Relaxed surfaces of B3Mg2Ag (Cmcm)

Miller indices refer to the conventional cell with roughly a = 3.4 Å, b = 25.5 Å, c = 3.1 Å. A slab's termination, or an adsorbate's site, needn't be the most stable one. Unless it was free, the lattice is the bulk crystal's, which may come from another functional.

A (010) slab (2 Ag, 6 B and 4 Mg atoms), relaxed in r2SCAN:
12
Lattice="3.0854 0 0 0 3.5526 0 0 0 25.4666" pbc="T T F"
Ag 2.314 0 7.269
Mg 0.771 1.776 8.784
B 2.314 0 9.758
B 0.771 0 10.482
Mg 2.314 1.776 11.435
B 0.771 0 12.324
B 2.314 0 13.143
Mg 0.771 1.776 14.031
B 2.314 0 14.985
B 0.771 0 15.708
Mg 2.314 1.776 16.683
Ag 0.771 0 18.197

A (190) slab (10 Ag, 30 B and 20 Mg atoms), relaxed in r2SCAN:
60
Lattice="3.0854 0 0 0 20.4385 0 0 0 24.1453" pbc="T T F"
Ag 2.314 14.09 7.423
Mg 0.771 16.509 7.424
B 0.771 18.872 7.42
B 2.314 2.836 7.537
B 2.314 18.531 7.549
B 0.771 7.239 7.633
Mg 2.314 0.464 7.652
Ag 0.771 11.677 7.698
B 0.771 2.441 7.85
Mg 0.771 4.853 7.781
Mg 2.314 9.217 7.759
B 2.314 6.788 8.002
B 0.771 1.31 9.506
B 2.314 5.712 9.587
B 0.771 10.108 9.636
Ag 0.771 14.483 9.807
Ag 2.314 16.891 9.784
Mg 0.771 19.308 9.81
Mg 2.314 3.309 9.949
Mg 0.771 7.705 9.998
Mg 2.314 12.139 9.999
B 2.314 0.875 10.082
B 0.771 5.252 10.237
B 2.314 9.674 10.229
B 0.771 4.149 11.728
B 2.314 8.577 11.74
B 0.771 12.986 11.793
Mg 0.771 1.687 11.994
Ag 2.314 19.769 12.041
Mg 2.314 6.122 12.054
Mg 0.771 10.55 12.091
Ag 0.771 17.341 12.104
Mg 2.314 14.986 12.151
B 2.314 3.686 12.352
B 0.771 8.095 12.405
B 2.314 12.523 12.418
B 0.771 6.999 13.917
B 2.314 11.421 13.908
Mg 0.771 4.533 14.146
Mg 2.314 8.968 14.147
B 0.771 15.797 14.063
Mg 0.771 13.363 14.196
Ag 2.314 2.189 14.338
Mg 2.314 17.802 14.336
Ag 0.771 20.22 14.361
B 2.314 6.565 14.509
B 0.771 10.96 14.559
B 2.314 15.363 14.64
B 0.771 9.884 16.143
B 2.314 14.231 16.295
Ag 2.314 4.996 16.447
Mg 0.771 7.455 16.387
Mg 2.314 11.819 16.365
B 2.314 9.433 16.513
Mg 0.771 16.208 16.494
B 0.771 13.836 16.608
B 0.771 18.58 16.596
Mg 2.314 0.163 16.721
Ag 0.771 2.583 16.722
B 2.314 18.239 16.726

A (170) slab (8 Ag, 24 B and 16 Mg atoms), relaxed in r2SCAN with the first 20 atoms held:
48
Lattice="3.0854 0 0 0 17.798 0 0 0 24.4965" pbc="T T F"
Mg 0.771 4.239 10.375
B 0.771 6.691 10.464
B 2.314 6.156 10.986
Mg 2.314 8.624 11.059
Ag 0.771 10.98 11.241
Ag 2.314 13.414 11.347
Mg 0.771 15.77 11.529
B 0.771 0.44 11.602
B 2.314 17.703 12.124
Mg 2.314 2.357 12.213
B 2.314 4.827 12.284
B 0.771 4.251 12.846
Mg 0.771 6.721 12.917
B 0.771 9.173 13.005
B 2.314 8.638 13.528
Mg 2.314 11.106 13.601
Ag 0.771 13.462 13.783
Ag 2.314 15.896 13.889
Mg 0.771 0.454 14.071
B 0.771 2.922 14.144
B 2.314 17.337 7.321
B 0.771 17.121 7.592
Mg 0.771 1.748 7.886
B 0.771 4.13 7.997
B 2.314 3.617 8.319
Mg 2.314 6.066 8.414
Ag 0.771 8.49 8.729
Ag 2.314 10.935 8.845
Mg 0.771 13.408 9.025
B 0.771 15.798 8.967
B 2.314 15.259 9.432
B 2.314 2.311 9.737
Mg 2.314 17.665 9.733
B 0.771 1.766 10.32
B 2.314 2.403 14.67
Mg 2.314 4.847 14.702
B 2.314 7.348 14.851
B 0.771 6.803 15.425
Mg 0.771 9.259 15.517
B 0.771 11.636 15.834
B 2.314 11.262 15.983
Mg 2.314 13.605 16.165
Ag 0.771 15.98 16.303
Ag 2.314 0.583 16.396
Mg 0.771 2.983 16.669
B 0.771 5.406 16.779
B 2.314 4.885 17.069
Mg 2.314 7.237 17.352

A (130) slab (8 Ag, 24 B and 16 Mg atoms), relaxed in r2SCAN:
48
Lattice="3.0854 0 0 0 13.8044 0 0 0 26.5538" pbc="T T F"
B 0.771 6.472 7.197
Mg 2.314 2.367 7.283
Ag 2.314 11.465 7.297
B 2.314 6.176 7.364
B 2.314 4.541 8.196
Mg 0.771 13.598 8.32
Mg 2.314 8.404 8.44
B 0.771 3.794 8.502
B 0.771 2.078 9.207
Ag 0.771 10.504 9.411
B 2.314 1.35 9.483
Mg 0.771 5.988 9.586
B 0.771 8.246 10.432
Mg 2.314 3.576 10.52
Ag 2.314 12.761 10.501
B 2.314 7.557 10.77
Mg 0.771 1.108 11.504
B 2.314 5.857 11.515
Mg 2.314 9.857 11.714
B 0.771 5.101 11.832
B 0.771 3.38 12.52
B 2.314 2.691 12.8
Mg 0.771 7.4 12.761
Ag 0.771 11.964 12.784
Ag 2.314 0.378 13.77
Mg 2.314 4.943 13.793
B 0.771 9.652 13.754
B 2.314 8.962 14.034
B 2.314 7.242 14.722
Mg 0.771 2.485 14.839
B 0.771 6.485 15.039
Mg 2.314 11.234 15.05
B 0.771 4.785 15.783
Mg 0.771 8.767 16.034
B 2.314 4.096 16.122
Ag 0.771 13.385 16.053
Mg 2.314 6.354 16.968
Ag 2.314 1.838 17.142
B 0.771 10.992 17.071
B 2.314 10.264 17.347
Mg 0.771 3.938 18.114
B 2.314 8.549 18.051
Mg 2.314 12.549 18.234
B 0.771 7.801 18.358
B 0.771 6.166 19.19
Ag 0.771 0.877 19.256
Mg 0.771 9.975 19.271
B 2.314 5.87 19.357
